Relaxed point defects in Hg3BeTe4 (P-43m)

Each is one defect in a periodic cell, named by the atoms that it adds and removes. Nearby atoms may have rearranged, and its site needn't be the most stable one. Unless it was free, the lattice is the bulk crystal's, which may come from another functional.

One Hg vacancy (Be8Hg23Te32), relaxed in r2SCAN+rVV10:
63
Lattice="12.5924 0 0 0 12.5924 0 0 0 12.5924" pbc="T T T"
Be 0.032 0.031 0.031
Be 6.314 0.018 0.018
Be 6.279 6.279 0.018
Be 12.561 6.266 0.031
Hg 9.445 9.438 0.033
Hg 3.147 9.45 0.033
Hg 3.036 3.03 0.133
Hg 9.556 3.266 0.133
Te 7.78 1.444 1.444
Te 4.813 4.853 1.444
Te 1.444 7.713 1.443
Te 11.149 11.176 1.443
Te 7.737 7.693 1.452
Te 4.855 11.195 1.452
Te 1.172 1.574 1.574
Te 11.42 4.722 1.574
Hg 3.036 0.133 3.03
Hg 9.556 6.163 3.03
Hg 6.296 3.148 3.148
Hg 0 9.444 3.148
Hg 6.296 9.444 3.148
Hg 9.556 0.133 3.266
Hg 3.036 6.163 3.266
Te 11.42 1.574 4.722
Te 1.172 4.722 4.722
Te 4.855 7.693 4.844
Te 7.737 11.195 4.844
Te 4.813 1.444 4.853
Te 7.78 4.853 4.853
Te 11.149 7.713 4.853
Te 1.444 11.176 4.853
Hg 9.556 3.03 6.163
Hg 3.036 3.266 6.163
Be 6.279 0.018 6.279
Be 12.561 0.031 6.266
Be 0.032 6.266 6.266
Be 6.314 6.279 6.279
Hg 3.147 9.438 6.263
Hg 9.445 9.45 6.263
Te 1.444 1.443 7.713
Te 7.737 1.452 7.693
Te 4.855 4.844 7.693
Te 11.149 4.853 7.713
Te 1.437 7.719 7.719
Te 7.731 7.724 7.724
Te 4.861 11.165 7.724
Te 11.156 11.17 7.719
Hg 9.445 0.033 9.438
Hg 0 3.148 9.444
Hg 6.296 3.148 9.444
Hg 3.147 6.263 9.438
Hg 0 9.444 9.444
Hg 6.296 9.444 9.444
Hg 3.147 0.033 9.45
Hg 9.445 6.263 9.45
Te 11.149 1.443 11.176
Te 4.855 1.452 11.195
Te 7.737 4.844 11.195
Te 1.444 4.853 11.176
Te 4.861 7.724 11.165
Te 11.156 7.719 11.17
Te 1.437 11.17 11.17
Te 7.731 11.165 11.165
